Relaxed structures: I4mm BaSrTi2O6(110) [perovskite (100)] on I-42m Cu2ZnGeSe4(001)

1 cell of BaSrTi2O6(110) on 1 of Cu2ZnGeSe4(001), with [1-1-1] along [100]; the film is strained by −0.3% and −0.8% in the plane and +0.6% along its normal. The learned potential PET-MAD placed the film on the substrate, for up to three pairs of terminations. DFT then relaxed up to 6 Å on each side of the interface, with the rest of the substrate held and the rest of the film rigid, and the same atoms of each slab alone.

The interface (5 Ba, 8 Cu, 4 Ge, 30 O, 16 Se, 5 Sr, 10 Ti and 4 Zn atoms), relaxed in r2SCAN+rVV10:
82
Lattice="5.5615 0 0 0 5.5615 0 0 0 53.76" pbc="T T F"
Cu 2.776 0.016 6.697
Se 4.402 1.509 6.886
Se 1.171 4.062 6.886
Zn 2.779 2.779 8.298
Ge 5.56 5.56 8.358
Se 1.375 1.36 9.795
Se 4.185 4.201 9.795
Cu 2.781 0 11.137
Cu 0 2.781 11.137
Se 4.144 1.417 12.482
Se 1.417 4.144 12.482
Zn 0 0 13.921
Ge 2.781 2.781 13.921
Se 1.417 1.417 15.361
Se 4.144 4.144 15.361
Cu 2.781 0 16.705
Cu 0 2.781 16.705
Se 4.198 1.363 18.05
Se 1.363 4.198 18.05
Ge 0 0 19.489
Zn 2.781 2.781 19.489
Se 1.363 1.363 20.928
Se 4.198 4.198 20.928
Cu 2.781 0 22.279
Cu 0.002 2.783 22.261
Se 4.144 1.435 23.604
Se 1.415 4.135 23.608
Zn 0.004 0.013 25.035
Ge 2.786 2.79 25.061
Se 1.515 1.317 26.46
Se 4.046 4.269 26.465
Cu 0.019 2.81 27.417
O 5.551 5.552 29.249
O 2.741 2.787 29.307
O 5.543 2.786 29.326
Ti 1.3 1.229 29.362
Ti 3.985 4.087 29.36
O 2.72 5.516 29.38
Ba 4.096 1.336 31.219
Sr 1.265 4.081 31.171
O 1.326 1.354 31.255
O 4.147 4.128 31.257
Ti 1.253 1.327 33.248
O 2.748 2.739 33.238
O 5.524 2.723 33.239
Ti 4.035 4.113 33.245
O 2.753 5.516 33.242
O 5.531 5.517 33.229
O 1.343 1.333 35.206
Sr 4.057 1.336 35.205
Ba 1.3 4.119 35.205
O 4.129 4.131 35.206
Ti 1.252 1.343 37.188
O 2.764 2.72 37.172
O 5.532 2.718 37.194
Ti 4.032 4.123 37.187
O 2.751 5.499 37.185
O 5.545 5.5 37.208
Ba 4.08 1.338 39.172
O 1.348 1.35 39.173
Sr 1.276 4.117 39.172
O 4.123 4.113 39.173
O 5.545 5.501 41.139
Ti 1.251 1.343 41.154
O 2.765 2.72 41.175
O 5.532 2.718 41.152
Ti 4.032 4.123 41.156
O 2.751 5.499 41.161
O 1.352 1.334 43.119
Sr 4.066 1.343 43.098
Ba 1.307 4.12 43.099
O 4.119 4.123 43.121
O 2.726 2.729 45.136
O 5.5 2.72 45.116
O 2.724 5.506 45.139
O 5.502 5.514 45.12
Ti 1.295 1.339 45.154
Ti 4.079 4.12 45.154
Sr 1.291 4.121 46.794
O 1.32 1.337 47.059
Ba 4.093 1.339 47.073
O 4.151 4.117 47.059

The strained slab of I4mm BaSrTi2O6(110) [perovskite (100)] alone (5 Ba, 30 O, 5 Sr and 10 Ti atoms), relaxed in r2SCAN+rVV10:
50
Lattice="5.5615 0 0 0 5.5615 0 0 0 32" pbc="T T F"
O 0.029 2.738 7.12
O 2.782 2.764 7.107
O 0.029 5.521 7.123
O 2.781 5.493 7.111
Ti 1.234 1.35 7.217
Ti 4.005 4.129 7.215
Sr 1.276 4.13 8.937
Ba 4.084 1.348 9.02
O 1.351 1.353 9.08
O 4.131 4.127 9.079
Ti 1.242 1.347 11.079
O 2.76 2.739 11.081
O 5.531 2.729 11.06
Ti 4.024 4.129 11.08
O 2.759 5.518 11.073
O 5.535 5.525 11.052
O 1.341 1.342 13.033
Sr 4.056 1.346 13.032
Ba 1.298 4.128 13.032
O 4.128 4.14 13.033
Ti 1.25 1.352 15.016
O 2.763 2.73 14.999
O 5.531 2.728 15.021
Ti 4.031 4.133 15.014
O 2.75 5.508 15.012
O 5.544 5.51 15.035
Ba 4.079 1.347 17
O 1.347 1.36 17
Sr 1.275 4.126 17
O 4.122 4.123 17
Ti 1.25 1.352 18.982
O 2.763 2.729 19.002
O 5.53 2.728 18.979
Ti 4.031 4.133 18.983
O 2.75 5.508 18.988
O 5.544 5.511 18.966
O 1.351 1.344 20.946
Sr 4.065 1.353 20.926
Ba 1.306 4.13 20.927
O 4.117 4.132 20.949
O 5.499 2.73 22.944
O 5.501 5.524 22.947
Ti 1.294 1.348 22.982
O 2.725 2.738 22.963
Ti 4.078 4.13 22.981
O 2.723 5.516 22.967
Sr 1.29 4.13 24.621
O 1.319 1.346 24.886
Ba 4.092 1.349 24.9
O 4.15 4.127 24.886

The interface (5 Ba, 8 Cu, 4 Ge, 30 O, 16 Se, 5 Sr, 10 Ti and 4 Zn atoms), relaxed in r2SCAN+rVV10:
82
Lattice="5.5615 0 0 0 5.5615 0 0 0 53.76" pbc="T T F"
Cu 2.776 0.016 6.585
Se 4.402 1.509 6.774
Se 1.171 4.062 6.774
Zn 2.779 2.779 8.186
Ge 5.56 5.56 8.246
Se 1.375 1.36 9.684
Se 4.185 4.201 9.684
Cu 2.781 0 11.026
Cu 0 2.781 11.026
Se 4.144 1.417 12.37
Se 1.417 4.144 12.37
Zn 0 0 13.81
Ge 2.781 2.781 13.81
Se 1.417 1.417 15.249
Se 4.144 4.144 15.249
Cu 2.781 0 16.594
Cu 0 2.781 16.594
Se 4.198 1.363 17.938
Se 1.363 4.198 17.938
Ge 0 0 19.378
Zn 2.781 2.781 19.378
Se 1.363 1.363 20.817
Se 4.198 4.198 20.817
Cu 5.557 2.776 22.152
Cu 2.777 5.558 22.163
Se 4.153 1.41 23.492
Se 1.401 4.143 23.49
Ge 2.774 2.775 24.911
Zn 5.553 5.551 24.957
Se 1.515 1.339 26.37
Se 4.031 4.207 26.377
Cu 5.537 2.755 27.425
O 5.529 2.726 29.347
Ba 2.744 2.732 29.35
O 2.777 5.511 29.465
Sr 5.509 5.514 29.611
O 1.361 1.345 31.35
O 4.159 1.35 31.345
O 1.357 4.111 31.341
Ti 2.728 5.514 31.301
Ti 5.507 2.732 31.375
O 4.155 4.107 31.357
O 5.545 2.725 33.331
Sr 2.715 2.732 33.356
O 2.769 5.516 33.37
Ba 5.515 5.51 33.368
O 1.395 1.327 35.318
O 4.189 1.329 35.341
Ti 5.457 2.732 35.321
O 1.408 4.11 35.305
O 4.176 4.108 35.327
Ti 2.676 5.513 35.32
Ba 2.724 2.728 37.305
O 5.554 2.74 37.306
O 2.767 5.503 37.306
Sr 5.482 5.507 37.305
O 1.395 1.327 39.294
O 4.189 1.329 39.272
Ti 5.457 2.733 39.287
O 1.409 4.11 39.308
O 4.176 4.108 39.285
Ti 2.676 5.513 39.289
Sr 2.701 2.726 41.272
O 5.548 2.723 41.273
O 2.773 5.521 41.273
Ba 5.505 5.508 41.272
O 1.408 1.335 43.233
Ti 5.447 2.728 43.223
O 1.41 4.118 43.226
O 4.179 4.105 43.247
Ti 2.668 5.51 43.223
O 4.187 1.34 43.258
O 5.558 2.73 45.221
O 2.776 5.506 45.222
Ba 2.724 2.731 45.271
Sr 5.481 5.516 45.356
Ti 5.439 2.733 47.085
Ti 2.651 5.512 47.088
O 1.426 1.309 47.2
O 4.235 1.34 47.191
O 1.429 4.143 47.206
O 4.237 4.117 47.191

The strained slab of I4mm BaSrTi2O6(110) [perovskite (100)] alone (5 Ba, 30 O, 5 Sr and 10 Ti atoms), relaxed in r2SCAN+rVV10:
50
Lattice="5.5615 0 0 0 5.5615 0 0 0 32" pbc="T T F"
Ba 2.735 2.719 7.093
O 5.525 2.719 7.109
O 2.765 5.497 7.11
Sr 5.507 5.499 7.375
O 1.361 1.327 9.041
O 4.137 1.332 9.047
Ti 5.502 2.719 9.017
O 1.363 4.106 9.046
Ti 2.724 5.501 9.017
O 4.136 4.101 9.051
O 5.542 2.713 11.05
O 2.758 5.504 11.048
Sr 2.708 2.723 11.071
Ba 5.508 5.5 11.078
O 1.389 1.317 13.014
O 4.183 1.319 13.037
Ti 5.451 2.722 13.018
O 1.402 4.1 13.001
O 4.17 4.098 13.023
Ti 2.67 5.503 13.017
Ba 2.718 2.717 15.002
O 5.547 2.73 15.003
O 2.761 5.493 15.003
Sr 5.475 5.496 15.002
O 1.389 1.317 16.991
O 4.183 1.319 16.968
Ti 5.451 2.722 16.984
O 1.402 4.099 17.005
O 4.169 4.098 16.981
Ti 2.67 5.503 16.985
Sr 2.695 2.716 18.969
O 5.542 2.712 18.97
O 2.767 5.51 18.97
Ba 5.499 5.498 18.969
O 1.402 1.324 20.93
Ti 5.441 2.718 20.92
O 1.404 4.108 20.922
O 4.173 4.095 20.944
Ti 2.662 5.5 20.92
O 4.181 1.33 20.954
O 5.552 2.719 22.918
O 2.77 5.495 22.919
Ba 2.718 2.72 22.968
Sr 5.475 5.506 23.053
Ti 5.433 2.723 24.782
Ti 2.644 5.501 24.785
O 1.42 1.298 24.897
O 4.229 1.33 24.888
O 1.423 4.132 24.903
O 4.231 4.107 24.888
